Relaxed point defects in TaCu3S4 (P-43m)

Each is one defect in a periodic cell, named by the atoms that it adds and removes. Nearby atoms may have rearranged, and its site needn't be the most stable one. Unless it was free, the lattice is the bulk crystal's, which may come from another functional.

One Cu vacancy (Cu17S24Ta6, charge -1), loosely relaxed in r2SCAN:
47
Lattice="-5.493 -5.493 5.493 -5.493 5.493 5.493 -5.493 0 -10.9859" pbc="T T T"
S -6.79 -1.306 -9.659
Cu -5.508 0.085 -8.247
S -6.83 1.359 -6.789
Cu -8.237 -0.003 -5.497
Ta -5.484 0.004 -5.501
Cu -11.023 -2.738 -5.444
S -6.811 -1.342 -4.178
S -9.646 1.349 -4.195
S -4.128 1.302 -4.154
S -9.691 -4.107 -4.143
S -12.325 -1.295 -4.125
Cu -5.479 -0.033 -2.749
Cu -10.967 0.068 -2.74
S -12.285 1.382 -1.365
S -9.647 4.203 -1.379
S -9.683 -1.311 -1.331
S -4.144 -1.34 -1.325
S -6.822 1.306 -1.338
Cu -10.952 2.752 -0.073
Cu -5.485 -2.762 -0.002
Ta -16.392 0.01 -0.004
Ta -11.074 0.006 -0.003
Cu -8.275 -0.005 -0.005
Ta -5.493 -0.018 -0.001
Cu -2.714 -0.002 -0.001
Cu -5.489 2.724 -0.001
Cu -10.955 -2.742 0.057
S -6.84 -1.344 1.322
S -9.676 1.324 1.316
S -4.163 1.308 1.336
S -6.846 4.151 1.305
S -12.273 -1.364 1.374
Cu -10.955 -0.051 2.746
Cu -5.511 -0.032 2.75
S -12.297 1.328 4.142
S -4.197 4.134 4.12
S -6.803 -4.173 4.162
S -9.633 -1.343 4.187
S -4.177 -1.337 4.172
S -6.852 1.31 4.155
Cu -5.511 2.757 5.434
Cu -13.725 0.001 5.452
Ta -10.986 -0.005 5.493
Cu -8.249 -0.004 5.525
Ta -5.502 0.007 5.5
S -9.669 1.327 6.841
Cu -11.006 -0.059 8.24

One Cu vacancy (Cu17S24Ta6, charge +1), loosely relaxed in r2SCAN:
47
Lattice="-5.493 -5.493 5.493 -5.493 5.493 5.493 -5.493 0 -10.9859" pbc="T T T"
Cu -5.498 0.091 -8.247
S -6.839 1.342 -6.784
Cu -8.238 -0.018 -5.5
Ta -5.484 0.002 -5.493
Cu -11.006 -2.737 -5.407
S -6.814 -1.343 -4.182
S -9.636 1.335 -4.207
S -4.127 1.302 -4.161
S -12.276 4.189 -4.179
S -9.658 -4.134 -4.144
S -12.336 -1.28 -4.13
Cu -5.475 -0.03 -2.746
Cu -10.98 0.095 -2.742
S -12.313 1.373 -1.351
S -9.638 4.212 -1.368
S -9.693 -1.3 -1.326
S -4.135 -1.331 -1.315
S -6.829 1.302 -1.336
Cu -10.959 2.754 -0.085
Cu -5.488 -2.76 -0.005
Ta -16.376 0.005 -0.003
Ta -11.086 0.004 -0.002
Cu -8.282 -0.004 -0.01
Ta -5.494 -0.016 0
Cu -2.706 0.002 0.003
Cu -5.49 2.722 -0.004
Cu -10.975 -2.743 0.063
S -6.851 -1.335 1.314
S -9.679 1.318 1.305
S -4.157 1.303 1.333
S -6.855 4.162 1.296
S -12.293 -1.36 1.371
Cu -10.952 -0.067 2.747
Cu -5.516 -0.03 2.746
S -12.299 1.322 4.14
S -4.176 4.145 4.122
S -6.791 -4.173 4.186
S -9.624 -1.338 4.194
S -4.179 -1.344 4.18
S -6.858 1.308 4.159
Cu -13.723 0.012 5.447
Cu -5.489 2.756 5.41
Ta -10.986 -0.004 5.491
Cu -8.252 0.007 5.526
Ta -5.504 0.005 5.492
S -9.667 1.321 6.839
Cu -11.01 -0.064 8.238

One Cu vacancy (Cu17S24Ta6, atomic moments summing to 0.9 μB), loosely relaxed in r2SCAN:
47
Lattice="-5.493 -5.493 5.493 -5.493 5.493 5.493 -5.493 0 -10.9859" pbc="T T T"
S -6.793 -1.297 -9.665
Cu -5.507 0.088 -8.245
S -6.837 1.349 -6.785
Cu -8.241 -0.008 -5.493
Ta -5.485 0.005 -5.495
Cu -11.017 -2.733 -5.42
S -6.814 -1.34 -4.179
S -9.646 1.348 -4.199
S -4.13 1.307 -4.159
S -9.679 -4.118 -4.138
S -12.335 -1.283 -4.129
Cu -5.476 -0.029 -2.746
Cu -10.978 0.088 -2.741
S -12.301 1.38 -1.355
S -9.644 4.21 -1.37
S -9.693 -1.296 -1.326
S -4.143 -1.335 -1.318
S -6.825 1.306 -1.336
Cu -10.953 2.754 -0.078
Cu -5.491 -2.758 -0.002
Ta -16.391 0.016 -0.001
Ta -11.082 0.006 0.002
Cu -8.28 -0.001 -0.005
Ta -5.497 -0.015 0.002
Cu -2.717 0.004 0.002
Cu -5.492 2.725 0.001
Cu -10.966 -2.739 0.057
S -6.848 -1.336 1.322
S -9.682 1.32 1.312
S -4.165 1.309 1.337
S -6.855 4.161 1.301
S -12.283 -1.358 1.37
Cu -10.953 -0.062 2.75
Cu -5.518 -0.025 2.751
S -12.299 1.327 4.14
S -4.193 4.145 4.117
S -6.804 -4.166 4.18
S -9.629 -1.337 4.196
S -4.182 -1.336 4.178
S -6.857 1.318 4.161
Cu -13.727 0.012 5.447
Cu -5.505 2.768 5.423
Ta -10.989 -0.002 5.494
Cu -8.254 0.011 5.529
Ta -5.508 0.012 5.496
S -9.674 1.328 6.843
Cu -11.019 -0.053 8.24
